Relaxed surfaces of Nb13Ge3 (Fm-3)

Miller indices refer to the conventional cell with roughly a = 10.3 Å. A slab's termination, or an adsorbate's site, needn't be the most stable one. Unless it was free, the lattice is the bulk crystal's, which may come from another functional.

A (111) slab (12 Ge and 52 Nb atoms), relaxed in r2SCAN:
64
Lattice="7.3193 0 0 0 12.6775 0 0 0 26.7324" pbc="T T F"
Ge 0.013 4.225 7.619
Nb 6.316 1.453 8.246
Nb 2.879 4.735 8.237
Nb 5.45 6.45 8.239
Nb 1.699 0.256 8.283
Nb 2.576 7.726 8.296
Nb 6.672 11.061 8.301
Ge 3.671 2.128 9.009
Ge 7.293 8.432 9.01
Nb 0.878 2.6 9.583
Nb 5.475 4.294 9.564
Nb 0.972 5.809 9.592
Nb 4.499 8.953 9.582
Nb 1.837 10.618 9.572
Nb 4.63 12.089 9.569
Nb 3.676 6.351 10.454
Nb 7.306 12.668 10.479
Nb 2.791 0.514 11.138
Nb 5.486 2.156 11.135
Nb 2.717 3.689 11.153
Nb 6.439 6.85 11.167
Nb 1.811 8.497 11.166
Nb 6.367 9.989 11.151
Ge 0.002 4.223 11.891
Ge 3.655 10.565 11.883
Nb 5.429 0.005 12.612
Nb 0.958 1.621 12.612
Nb 4.589 4.704 12.617
Nb 1.782 6.359 12.622
Nb 4.608 7.976 12.62
Nb 0.932 11.037 12.618
Ge 3.668 2.112 13.352
Ge 7.311 8.452 13.38
Nb 6.371 2.588 14.112
Nb 1.877 4.205 14.111
Nb 6.39 5.861 14.115
Nb 2.702 8.943 14.121
Nb 5.55 10.559 14.121
Nb 2.728 12.205 14.114
Ge 0.005 -0.001 14.85
Ge 3.658 6.341 14.841
Nb 4.612 0.576 15.582
Nb 1.848 2.068 15.566
Nb 4.54 3.715 15.565
Nb 0.943 6.876 15.579
Nb 5.493 8.409 15.598
Nb 0.869 10.051 15.595
Nb 7.303 4.213 16.278
Nb 3.673 10.574 16.253
Nb 2.687 4.756 17.14
Nb 2.782 7.964 17.15
Nb 6.48 1.612 17.15
Nb 5.504 6.271 17.168
Nb 6.349 11.153 17.164
Nb 1.823 12.624 17.16
Ge 3.686 2.132 17.723
Ge 7.308 8.436 17.723
Nb 1.083 2.838 18.437
Nb 1.961 10.309 18.449
Nb 4.307 12.181 18.431
Nb 5.529 4.114 18.494
Nb 0.781 5.83 18.495
Nb 4.663 9.111 18.487
Ge 3.647 6.34 19.113

A (111) slab (6 Ge and 26 Nb atoms), relaxed in r2SCAN with the first 12 atoms held:
32
Lattice="7.3193 0 0 -3.6597 6.3387 0 0 0 26.0019" pbc="T T F"
Nb 2.765 0.55 11.155
Nb 5.461 2.12 11.155
Nb 2.753 3.669 11.155
Ge 0 4.226 11.872
Nb 5.461 0.026 12.636
Nb 0.952 1.596 12.636
Nb 4.566 4.716 12.636
Ge 3.66 2.113 13.366
Nb -0.952 2.63 14.097
Nb 1.858 4.2 14.097
Nb -0.907 5.848 14.097
Ge 0 0 14.86
Ge 0 4.226 7.633
Nb 1.814 0.123 8.248
Nb 6.306 1.509 8.248
Nb 2.859 4.706 8.248
Ge 3.66 2.113 9.008
Nb 0.885 2.588 9.585
Nb -1.861 4.278 9.585
Nb 0.976 5.811 9.585
Nb 0 0 10.446
Nb 4.596 0.576 15.584
Nb 1.86 2.071 15.584
Nb 4.523 3.693 15.584
Nb 0 4.226 16.251
Nb -0.846 1.596 17.156
Nb 2.7 4.808 17.156
Nb -1.855 6.273 17.156
Ge 3.66 2.113 17.754
Nb 1.069 2.869 18.439
Nb -1.71 3.979 18.439
Nb 0.641 5.83 18.439

A (100) slab (6 Ge and 26 Nb atoms), relaxed in r2SCAN with the first 16 atoms held:
32
Lattice="7.3193 0 0 0 7.3193 0 0 0 23.8657" pbc="T T F"
Nb 0 0 10.018
Nb 2.765 0.952 10.018
Nb 0.952 2.765 10.018
Ge 3.66 3.66 10.018
Nb 6.368 4.554 10.018
Nb 4.554 6.368 10.018
Nb 5.461 1.858 11.3
Nb 1.858 5.461 11.3
Ge 3.66 0 12.606
Nb 0.907 0.907 12.646
Nb 2.753 2.753 12.566
Ge 0 3.66 12.606
Nb 4.566 4.566 12.566
Nb 6.413 6.413 12.646
Nb 5.518 1.801 13.912
Nb 1.801 5.518 13.912
Ge 3.66 0 7.527
Ge 0 3.66 7.527
Nb 0.907 0.907 7.553
Nb 2.734 2.734 7.567
Nb 4.585 4.585 7.567
Nb 6.413 6.413 7.553
Nb 5.446 1.873 8.514
Nb 1.873 5.446 8.514
Nb 2.742 0.869 15.105
Nb 0.869 2.742 15.105
Nb 6.451 4.577 15.105
Nb 4.577 6.451 15.105
Ge 0 0 15.289
Nb 3.66 3.66 15.258
Nb 5.449 1.87 16.375
Nb 1.87 5.449 16.375

A (311) slab (12 Ge and 52 Nb atoms), relaxed in r2SCAN with the first 21 atoms held:
64
Lattice="7.3193 0 0 -3.6597 12.1378 0 0 0 27.3126" pbc="T T F"
Ge 3.66 3.31 11.714
Nb 5.461 1.134 12.106
Nb -0.952 4.12 12.096
Nb 2.753 10.197 12.144
Ge 0 11.034 12.495
Nb 4.554 5.76 12.869
Nb -1.858 8.848 12.908
Nb -2.753 11.837 12.918
Nb 0 6.621 13.275
Nb 2.753 1.404 13.632
Nb 1.858 4.393 13.642
Nb 2.765 7.482 13.681
Ge 0 2.207 14.055
Nb 4.566 3.044 14.405
Nb 1.858 12.107 14.444
Nb 0.952 9.122 14.454
Ge 3.66 9.931 14.835
Nb -1.858 7.755 15.227
Nb -0.952 10.74 15.217
Nb -0.907 4.68 15.265
Ge 3.66 5.517 15.615
Nb 6.137 0.25 7.766
Ge 3.53 1.203 7.993
Nb 0.825 1.92 8.337
Nb -1.846 11.221 8.288
Nb 4.698 7.887 8.502
Ge 0.011 8.88 8.641
Nb 1.974 6.858 8.958
Nb 2.667 3.584 9.109
Nb 2.801 9.574 9.096
Ge -0.024 4.418 9.439
Nb 5.428 2.337 9.621
Nb 0.879 11.298 9.681
Nb 4.492 5.262 9.848
Nb 7.288 0.013 10.195
Nb -0.902 6.901 10.486
Nb -1.822 9.888 10.484
Nb 2.747 0.858 10.626
Ge 3.658 7.714 11.028
Nb 1.865 5.52 11.249
Nb 0.932 2.538 11.33
Nb 0.939 8.537 11.29
Nb 0.907 0.272 15.955
Nb 0.89 6.315 16.017
Nb 1.803 3.312 16.088
Nb 3.683 1.109 16.375
Nb 2.719 8.028 16.803
Nb 1.869 10.962 16.812
Nb 6.46 1.964 16.9
Ge 0.015 8.83 17.075
Nb -2.687 9.652 17.538
Nb 4.578 3.66 17.565
Nb -1.8 6.635 17.56
Ge -0.006 4.389 18.004
Nb 2.669 5.296 18.224
Nb 1.945 2.036 18.345
Nb -0.77 11.297 18.329
Ge -3.573 12.044 18.603
Nb 4.81 0.874 18.867
Nb 0.716 6.916 18.994
Nb 1.806 9.708 19.081
Nb 3.655 7.574 19.588
Nb -0.967 8.612 19.654
Nb 5.209 5.541 19.772

A (211) slab (15 Ge and 65 Nb atoms), relaxed in r2SCAN:
80
Lattice="7.3193 0 0 0 17.9287 0 0 0 24.3443" pbc="T T F"
Nb 0.996 5.135 7.621
Nb 6.154 0.7 7.682
Nb 6.269 9.559 7.661
Nb 1.047 14.061 7.694
Nb 5.577 3.943 8.001
Nb 3.624 6.077 8.012
Nb 1.725 8.439 7.997
Nb 5.576 12.891 7.995
Ge 3.685 14.962 7.985
Nb 1.835 17.313 8.02
Ge 3.571 1.601 8.098
Ge 3.656 10.489 8.083
Nb 0.77 2.297 8.506
Nb 0.769 11.126 8.543
Nb 6.564 6.712 8.602
Nb 6.476 15.573 8.554
Nb 4.545 17.189 9.412
Nb 4.604 8.213 9.53
Nb 2.715 12.697 9.46
Nb 2.684 3.737 9.585
Nb 5.459 2.335 10.04
Nb 1.797 6.784 10.023
Nb 5.52 11.202 10.012
Nb 1.863 15.651 9.965
Nb 0.005 17.925 10.013
Ge 7.296 8.958 10.147
Ge 0.013 13.42 10.14
Ge 0.004 4.517 10.165
Nb 4.583 5.214 10.548
Nb 4.614 14.164 10.532
Nb 2.757 0.729 10.645
Nb 2.695 9.673 10.601
Nb 0.954 2.286 11.597
Nb 0.896 11.182 11.607
Nb 6.4 15.675 11.636
Nb 6.391 6.761 11.664
Nb 5.458 0.745 12.134
Ge 3.66 2.988 12.172
Nb 1.861 5.231 12.211
Ge 3.641 7.478 12.193
Nb 5.443 9.696 12.159
Nb 3.66 11.952 12.172
Nb 1.877 14.209 12.185
Ge 3.678 16.427 12.151
Nb 6.366 3.691 12.747
Nb 0.919 8.23 12.708
Nb 6.424 12.723 12.737
Nb 0.928 17.143 12.681
Nb 4.562 5.247 13.699
Nb 4.624 14.232 13.744
Nb 2.736 0.762 13.796
Nb 2.705 9.741 13.813
Ge 7.315 1.459 14.179
Ge 7.306 10.485 14.204
Ge 0.024 14.947 14.197
Nb 1.86 3.641 14.305
Nb 7.315 5.98 14.332
Nb 1.799 12.703 14.333
Nb 5.522 17.121 14.321
Nb 5.456 8.254 14.38
Nb 4.635 2.239 14.76
Nb 2.715 15.692 14.815
Nb 2.774 6.716 14.932
Nb 4.604 11.208 14.884
Nb 0.756 17.193 15.742
Nb 6.549 3.679 15.838
Nb 0.844 8.332 15.791
Nb 6.551 12.779 15.801
Ge 3.748 4.375 16.247
Nb 1.743 2.033 16.344
Nb 5.485 6.592 16.325
Nb 1.743 11.014 16.35
Ge 3.663 13.416 16.262
Nb 5.594 15.466 16.347
Nb 3.695 17.828 16.332
Ge 3.634 8.943 16.359
Nb 6.323 0.841 16.723
Nb 1.166 5.276 16.662
Nb 6.272 9.844 16.65
Nb 1.051 14.346 16.683

A (110) slab (9 Ge and 39 Nb atoms), relaxed in r2SCAN with the first 16 atoms held:
48
Lattice="7.3193 0 0 0 10.3511 0 0 0 24.8643" pbc="T T F"
Nb 2.708 5.176 11.05
Nb 2.765 0 11.107
Nb 0.907 2.628 11.061
Nb 0.907 7.723 11.061
Nb 5.461 1.282 12.013
Nb 5.518 3.894 11.956
Nb 5.518 6.458 11.956
Nb 5.461 9.069 12.013
Nb 0.952 0 12.92
Nb 2.753 2.547 12.908
Nb 0.895 5.176 12.863
Nb 2.753 7.804 12.908
Ge 3.66 0 13.815
Ge 0 2.588 13.815
Nb 3.66 5.176 13.815
Ge 0 7.763 13.815
Nb 6.535 0 7.596
Nb 4.292 2.552 7.583
Nb 6.606 5.176 7.579
Nb 4.292 7.799 7.583
Nb 1.863 1.302 8.443
Nb 1.863 9.049 8.443
Nb 1.795 3.883 8.513
Nb 1.795 6.468 8.513
Nb 4.544 0 9.098
Nb 6.325 2.663 9.096
Nb 4.608 5.176 9.142
Nb 6.325 7.688 9.096
Nb 7.308 0 10.166
Ge 3.672 2.585 10.221
Ge 7.286 5.176 10.192
Ge 3.672 7.766 10.221
Nb 6.327 0 14.748
Nb 4.665 2.551 14.653
Nb 6.333 5.176 14.701
Nb 4.665 7.8 14.653
Nb 1.849 1.292 15.59
Nb 1.849 9.059 15.59
Nb 1.795 3.913 15.698
Nb 1.795 6.438 15.698
Nb 4.427 0 16.617
Nb 6.475 2.59 16.59
Nb 4.488 5.176 16.635
Nb 6.475 7.761 16.59
Ge 3.782 2.585 17.188
Ge 7.162 5.176 17.245
Ge 3.782 7.766 17.188
Nb 7.302 0 17.281

A (210) slab (15 Ge and 65 Nb atoms), relaxed in r2SCAN with the first 32 atoms held:
80
Lattice="10.3511 0 0 5.1756 11.5729 0 0 0 25.8157" pbc="T T F"
Nb 5.176 4.637 10.945
Nb 10.351 4.601 10.872
Nb 5.176 9.258 11.482
Ge 10.351 9.258 11.482
Nb 10.351 2.307 12.019
Nb 5.176 2.343 12.091
Ge 2.588 1.157 12.639
Ge 7.763 1.157 12.639
Nb 2.628 4.056 12.65
Nb 7.723 4.056 12.65
Nb 9.069 6.98 12.621
Nb 11.633 6.98 12.621
Nb 7.804 9.832 12.629
Nb 12.899 9.832 12.629
Nb 3.894 6.908 12.657
Nb 6.458 6.908 12.657
Nb 10.351 11.544 13.187
Nb 10.351 0.007 13.259
Ge 5.176 4.629 13.796
Nb 10.351 4.629 13.796
Nb 10.351 9.251 14.334
Nb 5.176 9.287 14.406
Nb 3.894 2.351 14.936
Nb 6.458 2.351 14.936
Nb 2.628 5.203 14.943
Nb 7.723 5.203 14.943
Nb 1.282 2.278 14.972
Nb 9.069 2.278 14.972
Ge 7.763 8.101 14.954
Ge 12.939 8.101 14.954
Nb 7.723 11 14.964
Nb 12.979 11 14.964
Nb 5.176 0.05 7.631
Nb 10.351 0.077 7.646
Nb 2.553 1.629 8.047
Nb 7.798 1.629 8.047
Nb 7.727 7.318 8.078
Nb 12.975 7.318 8.078
Ge 7.742 10.414 8.067
Ge 12.96 10.414 8.067
Nb 8.973 4.612 8.228
Nb 11.729 4.612 8.228
Nb 3.798 4.714 8.155
Nb 6.553 4.714 8.155
Nb 5.176 9.304 8.645
Nb 10.351 9.385 8.674
Nb 5.176 2.307 9.033
Ge 10.351 2.312 9.19
Nb 5.176 6.951 9.639
Nb 10.351 6.963 9.681
Nb 1.281 0.035 10.317
Nb 9.07 0.035 10.317
Nb 2.568 2.885 10.28
Nb 7.783 2.885 10.28
Nb 7.807 8.661 10.287
Nb 12.896 8.661 10.287
Nb 9.055 11.55 10.347
Nb 11.648 11.55 10.347
Ge 7.755 5.818 10.421
Ge 12.947 5.818 10.421
Nb 5.176 6.901 15.54
Nb 10.351 6.888 15.527
Ge 10.351 0.019 16.065
Nb 10.351 11.565 16.231
Nb 5.176 4.586 16.641
Nb 10.351 4.58 16.728
Nb 6.486 9.28 17.078
Nb 14.217 9.28 17.078
Nb 2.583 0.682 17.213
Nb 7.768 0.682 17.213
Ge 2.582 3.491 17.188
Ge 7.769 3.491 17.188
Nb 9.028 9.14 17.186
Nb 11.675 9.14 17.186
Nb 7.79 6.473 17.311
Nb 12.913 6.473 17.311
Nb 10.351 2.17 17.657
Nb 5.176 2.265 17.668
Ge 10.351 6.966 18.234
Nb 5.176 7.064 18.258

A (201) slab (15 Ge and 65 Nb atoms), relaxed in r2SCAN with the first 32 atoms held:
80
Lattice="10.3511 0 0 -5.1756 11.5729 0 0 0 25.769" pbc="T T F"
Nb 2.628 3.461 10.851
Nb 7.723 3.461 10.851
Ge -2.588 10.416 11.435
Ge 2.588 10.416 11.435
Nb -2.547 5.797 12.019
Nb 2.547 5.797 12.019
Nb 1.282 1.139 12.629
Nb 9.069 1.139 12.629
Nb 3.894 1.175 12.556
Nb 6.458 1.175 12.556
Nb 5.176 4.02 12.564
Nb 0 4.092 12.6
Ge 0 6.944 12.593
Nb 5.176 6.944 12.593
Nb 0 9.796 12.585
Nb 5.176 9.868 12.621
Nb -2.547 8.09 13.166
Nb 2.547 8.09 13.166
Ge 2.588 3.472 13.75
Ge 7.763 3.472 13.75
Nb -2.628 10.426 14.334
Nb 2.628 10.426 14.334
Ge 0 0 14.907
Nb 5.176 0 14.907
Nb 0 2.852 14.9
Nb 5.176 2.924 14.936
Nb -1.282 5.805 14.871
Nb 1.282 5.805 14.871
Nb 3.894 5.768 14.943
Nb 6.458 5.768 14.943
Nb 0 8.649 14.878
Nb 5.176 8.721 14.915
Nb -2.672 7.962 7.553
Nb 2.672 7.962 7.553
Nb 0 6.578 7.926
Nb 0 9.11 7.888
Ge 5.176 9.272 7.886
Nb 0 0.701 8.014
Nb 5.176 0.784 8.005
Nb 5.176 6.45 8.019
Nb -1.209 3.518 8.11
Nb 1.209 3.518 8.11
Nb 3.939 3.504 8.142
Nb 6.412 3.504 8.142
Nb -2.634 10.28 8.625
Nb 2.634 10.28 8.625
Ge -2.56 5.795 9.219
Ge 2.56 5.795 9.219
Nb 2.66 1.153 9.534
Nb 7.691 1.153 9.534
Nb 3.886 8.095 10.233
Nb 6.465 8.095 10.233
Nb 0 11.025 10.207
Nb 5.176 10.964 10.168
Nb 0 2.293 10.328
Ge 5.176 2.296 10.314
Nb 5.176 5.195 10.252
Nb 0 5.29 10.3
Nb -1.291 8.094 10.323
Nb 1.291 8.094 10.323
Nb 2.55 1.209 15.399
Nb 7.801 1.209 15.399
Ge -2.571 8.102 15.957
Ge 2.571 8.102 15.957
Nb 2.606 3.516 16.658
Nb 7.745 3.516 16.658
Nb -3.907 10.435 17.085
Nb -1.257 10.407 17.141
Nb 1.257 10.407 17.141
Nb 3.907 10.435 17.085
Ge 5.176 4.582 17.222
Nb 5.176 7.44 17.15
Nb 0 1.556 17.253
Nb 5.176 1.607 17.283
Nb 0 4.77 17.293
Nb 0 7.306 17.273
Nb 2.674 5.942 17.608
Nb 7.677 5.942 17.608
Ge 2.584 1.092 18.079
Ge 7.767 1.092 18.079

A (331) slab (15 Ge and 65 Nb atoms), relaxed in r2SCAN with the first 32 atoms held:
80
Lattice="7.3193 0 0 3.6597 15.9522 0 0 0 27.5637" pbc="T T F"
Nb 8.214 7.338 11.529
Nb 5.461 3.353 11.596
Nb 4.566 15.281 11.566
Ge 7.319 10.075 11.862
Nb 6.368 12.799 12.139
Nb 5.461 0.858 12.184
Nb 2.753 4.79 12.176
Nb 3.66 7.556 12.456
Nb 4.566 10.322 12.735
Nb 9.178 14.255 12.728
Nb 0.952 2.313 12.772
Ge 7.319 5.038 13.05
Nb 9.178 11.759 13.316
Nb 6.413 15.783 13.345
Nb 6.425 7.775 13.382
Ge 3.66 2.519 13.643
Nb 4.566 5.206 13.941
Nb 4.554 13.215 13.904
Nb 9.121 9.23 13.971
Ge 0 0 14.237
Nb 6.368 2.724 14.514
Nb 1.801 6.735 14.559
Nb 6.413 10.667 14.551
Nb 7.319 13.433 14.831
Nb 4.566 0.247 15.11
Nb 1.858 4.18 15.102
Nb 4.612 8.191 15.147
Ge 3.66 10.915 15.424
Nb 1.858 1.684 15.691
Nb 6.413 5.708 15.72
Nb 10.084 13.652 15.757
Ge 7.319 8.396 16.018
Nb 6.639 1.022 7.643
Nb 7.928 14.424 8.217
Nb 1.665 2.713 8.276
Nb 6.252 3.735 8.638
Nb 1.885 0.086 8.736
Nb 2.979 11.805 8.807
Ge 7.309 6.689 9.021
Nb 4.586 1.303 9.118
Nb 7.972 9.322 9.312
Nb 5.435 13.514 9.332
Ge 3.652 4.182 9.607
Nb 9.989 14.772 9.679
Nb 2.71 6.89 9.79
Nb 5.483 10.991 9.948
Nb 7.296 1.627 10.197
Nb 8.192 4.438 10.288
Nb 8.291 12.425 10.277
Nb 5.53 8.419 10.42
Ge 7.314 15.107 10.772
Nb 5.466 5.904 10.941
Nb 2.676 9.891 10.855
Nb 2.784 1.896 10.995
Ge 3.636 12.596 11.301
Nb 8.331 11.084 16.249
Nb 4.542 3.153 16.3
Nb 5.483 15.096 16.379
Ge 3.677 5.904 16.569
Nb 2.662 8.627 16.92
Nb 6.461 0.623 17.001
Nb 5.478 12.619 16.95
Nb 7.343 3.41 17.115
Nb 8.324 6.169 17.413
Nb 5.507 10.067 17.451
Nb 8.165 14.077 17.582
Ge 3.666 0.865 17.681
Nb 5.511 7.529 18.038
Nb 2.836 11.599 18.118
Nb 2.703 3.665 18.16
Ge 3.57 14.268 18.261
Nb 1.048 1.272 18.647
Nb 5.469 4.947 18.636
Nb 8.074 9.06 18.725
Ge 7.456 11.7 18.71
Nb 5.633 2.367 19.053
Nb 2.791 6.573 19.248
Nb 3.597 9.137 19.398
Nb 8.004 4.05 19.745
Ge 7.381 6.689 19.899

A (312) slab (24 Ge and 104 Nb atoms), relaxed in r2SCAN:
128
Lattice="12.6775 0 0 4.2258 15.8116 0 0 0 26.5958" pbc="T T F"
Nb 15.657 15.586 7.579
Nb 1.655 0.156 7.748
Nb 8.042 13.449 8.258
Nb 4.961 13.621 8.258
Nb 12.451 2.341 8.53
Nb 10.551 12.291 8.5
Ge 4.288 0.524 8.635
Ge 2.189 4.447 8.565
Nb 8.282 10.557 8.623
Nb 12.506 14.288 8.612
Nb 4.009 6.496 8.69
Nb 4.761 3.297 8.84
Ge 12.712 8.572 8.762
Nb 13.365 11.221 8.826
Nb 7.955 3.492 9.045
Nb 3.782 11.272 9.009
Nb 10.054 0.994 9.379
Nb 6.943 1.188 9.504
Nb 5.839 8.926 9.525
Nb 2.651 9.108 9.62
Nb 14.73 13.732 9.727
Nb 2.083 2.002 9.767
Nb 6.211 6.014 9.845
Ge 8.465 7.934 9.814
Ge 10.578 3.897 9.922
Nb 10.511 9.868 9.855
Ge 6.372 11.866 9.997
Nb 4.251 15.74 10.007
Nb 11.171 6.731 10.078
Nb 14.295 6.774 10.135
Nb 10.092 14.708 10.242
Nb 6.979 14.638 10.262
Nb 3.715 4.535 10.832
Nb 13.199 4.511 10.781
Nb 8.989 12.448 10.938
Nb 12.204 12.402 10.873
Nb 8.467 5.393 11.057
Nb 6.338 3.403 11.217
Nb 4.21 13.193 11.231
Nb 4.193 1.425 11.276
Ge 4.217 7.35 11.296
Nb 12.632 9.423 11.326
Ge 14.791 11.301 11.27
Ge 12.699 15.186 11.268
Nb 9.009 2.194 11.537
Nb 12.136 2.251 11.575
Nb 7.939 10.14 11.582
Nb 4.74 10.161 11.573
Nb 6.875 7.918 12.192
Nb 10.041 7.93 12.18
Nb 1.664 0.002 12.29
Nb 11.034 0.008 12.283
Nb 12.659 6.777 12.547
Nb 6.355 0.8 12.557
Ge 2.09 2.826 12.591
Nb 10.534 4.783 12.583
Nb 14.805 8.777 12.57
Ge 8.497 14.682 12.649
Ge 10.536 10.742 12.669
Nb 6.383 12.739 12.668
Nb 2.611 5.616 12.944
Nb 14.29 13.507 12.945
Nb 5.81 5.663 12.955
Nb 11.07 13.528 12.989
Nb 7.946 3.413 13.606
Nb 13.206 11.278 13.641
Nb 4.727 3.434 13.651
Nb 3.728 11.325 13.652
Ge 10.519 2.259 13.947
Nb 12.633 4.202 13.928
Ge 8.48 6.199 13.926
Nb 8.435 0.33 14.039
Nb 4.211 8.164 14.026
Nb 6.357 10.164 14.049
Nb 8.482 12.158 14.013
Ge 4.248 14.115 14.005
Nb 0.449 1.127 14.306
Nb 3.756 1.121 14.313
Nb 8.975 9.011 14.416
Nb 12.141 9.023 14.404
Nb 11.078 6.801 15.014
Nb 14.276 6.78 15.023
Nb 6.88 14.69 15.021
Nb 10.008 14.747 15.059
Ge 6.317 1.755 15.328
Ge 4.226 5.64 15.326
Nb 6.385 7.518 15.27
Ge 14.799 9.591 15.3
Nb 14.823 15.516 15.32
Nb 2.129 3.748 15.365
Nb 12.679 13.538 15.379
Nb 10.55 11.548 15.539
Nb 6.812 4.539 15.722
Nb 10.027 4.493 15.658
Nb 5.818 12.43 15.814
Nb 15.302 12.406 15.764
Nb 12.038 2.303 16.333
Nb 8.924 2.233 16.353
Nb 4.721 10.167 16.461
Nb 7.845 10.21 16.518
Nb 2.088 1.201 16.589
Ge 12.644 5.075 16.598
Nb 8.506 7.073 16.741
Ge 8.438 13.044 16.674
Ge 10.551 9.007 16.782
Nb 12.805 10.927 16.75
Nb 4.256 14.939 16.829
Nb 4.286 3.209 16.869
Nb 3.688 7.833 16.976
Nb 13.177 8.015 17.071
Nb 12.073 15.753 17.092
Nb 4.736 0.135 17.216
Nb 2.557 5.669 17.587
Nb 11.062 13.449 17.551
Nb 5.651 5.72 17.77
Ge 6.304 8.369 17.834
Nb 14.255 13.644 17.756
Nb 15.008 10.445 17.906
Ge 10.502 0.605 17.961
Nb 6.51 2.653 17.983
Nb 10.734 6.384 17.973
Ge 4.15 12.494 18.031
Nb 8.465 4.65 18.096
Nb 6.565 14.6 18.066
Nb 1.378 3.32 18.338
Nb 10.974 3.492 18.338
Nb 0.458 0.973 18.847
Nb 3.359 1.355 19.016

A (321) slab (24 Ge and 104 Nb atoms), relaxed in r2SCAN with the first 44 atoms held:
128
Lattice="12.6775 0 0 -4.2258 15.8116 0 0 0 25.889" pbc="T T F"
Nb 7.961 11.857 11.54
Nb 0.55 3.923 11.578
Nb 3.669 3.934 11.583
Nb 4.742 11.899 11.557
Nb 0.026 0.867 11.93
Ge 10.565 2.824 11.904
Nb 8.458 4.815 11.943
Nb 0 6.776 11.904
Nb 4.219 8.738 11.865
Ge 2.113 10.729 11.904
Nb -0.026 12.686 11.878
Ge 4.226 14.682 11.904
Nb -0.55 9.63 12.229
Nb 9.008 9.619 12.225
Nb 4.716 1.696 12.268
Nb 7.935 1.654 12.251
Nb 1.622 15.245 12.923
Nb -1.596 15.287 12.94
Nb 6.888 7.311 12.962
Nb 10.008 7.322 12.966
Nb -2.12 12.126 13.248
Nb 10.538 0.262 13.261
Ge 2.113 2.259 13.287
Nb 6.365 4.255 13.313
Ge 4.226 6.212 13.287
Nb 2.12 8.203 13.326
Nb 6.339 10.165 13.287
Ge 8.452 14.118 13.287
Nb 1.596 5.042 13.634
Nb 2.669 13.007 13.608
Nb 5.789 13.018 13.613
Nb 11.055 5.084 13.651
Nb -0.49 2.822 14.306
Nb 8.968 2.864 14.323
Nb 0.55 10.699 14.345
Nb 3.669 10.71 14.349
Nb 4.2 3.65 14.644
Nb 4.219 15.514 14.632
Ge 6.339 1.694 14.67
Ge 8.452 5.647 14.67
Nb 0.026 7.644 14.696
Ge -2.113 9.6 14.67
Nb 8.458 11.591 14.709
Nb 0 13.553 14.67
Nb 11.011 1.538 7.561
Nb 1.47 1.842 7.697
Ge 8.465 0.444 7.915
Nb 6.552 2.452 7.932
Ge 10.556 4.488 7.939
Nb 1.961 12.476 7.93
Nb 6.382 14.419 7.887
Nb 2.339 6.513 8.025
Ge -0.087 8.359 7.96
Nb -1.857 10.48 7.979
Nb 1.536 15.127 8.097
Nb 9.941 7.194 8.168
Nb -1.536 15.321 8.188
Nb 6.911 7.452 8.386
Nb 4.676 4.973 8.846
Nb 8.978 12.774 8.765
Nb 7.948 5.193 8.873
Nb -0.629 13.06 8.956
Nb 4.294 1.898 9.079
Nb 0.027 5.894 9.089
Nb 8.449 15.674 9.054
Ge 2.121 3.985 9.234
Ge 4.254 7.912 9.2
Nb 8.63 9.863 9.174
Ge 6.347 11.859 9.223
Nb 4.293 13.819 9.204
Nb -0.526 2.784 9.43
Nb 8.95 2.812 9.416
Nb 3.62 10.678 9.446
Nb 0.471 10.735 9.524
Nb 6.861 0.483 10.194
Nb 10.04 0.55 10.243
Nb -1.641 8.476 10.196
Nb 1.657 8.476 10.168
Nb 6.372 9.285 10.443
Nb 2.13 1.402 10.504
Nb 6.334 3.399 10.507
Nb 10.582 5.408 10.522
Nb 2.157 13.27 10.521
Ge 8.476 7.338 10.612
Ge -2.115 11.299 10.574
Ge 0.024 15.25 10.571
Nb 2.653 6.218 10.819
Nb 5.817 6.251 10.822
Nb -2.64 14.077 10.823
Nb 6.842 14.094 10.885
Nb 0.502 0.545 14.943
Nb 3.711 0.63 15.019
Nb 4.733 8.492 15.017
Nb 7.967 8.46 15.076
Nb 2.626 6.244 15.723
Nb 5.851 6.218 15.713
Nb -2.63 14.116 15.74
Nb 6.852 14.118 15.763
Ge 0.011 5.086 15.902
Nb 2.059 3.102 15.995
Ge 2.096 9.051 16.023
Ge 4.198 12.927 15.96
Nb 10.58 1.208 16.129
Nb 6.334 11.041 16.098
Nb 2.077 15.031 16.119
Nb 10.533 7.017 16.16
Nb 6.944 3.87 16.258
Nb -1.581 11.79 16.322
Nb 10.073 4.145 16.425
Nb 1.604 12.006 16.363
Nb -0.518 9.586 16.89
Nb 7.899 1.632 17
Nb 9.051 9.793 17.034
Nb 4.82 1.791 17.05
Ge 2.035 0.659 17.281
Nb 8.182 6.497 17.262
Nb 4.132 10.209 17.288
Ge 8.474 12.484 17.305
Nb -0.255 14.462 17.259
Nb -0.163 2.66 17.358
Nb 4.329 4.617 17.383
Ge 6.36 8.594 17.357
Nb 4.841 15.065 17.469
Nb 7.977 15.306 17.644
Nb 0.726 7.201 17.661
Nb 3.856 7.393 17.664
Nb 1.576 4.884 18.164
Nb -1.213 5.349 18.276
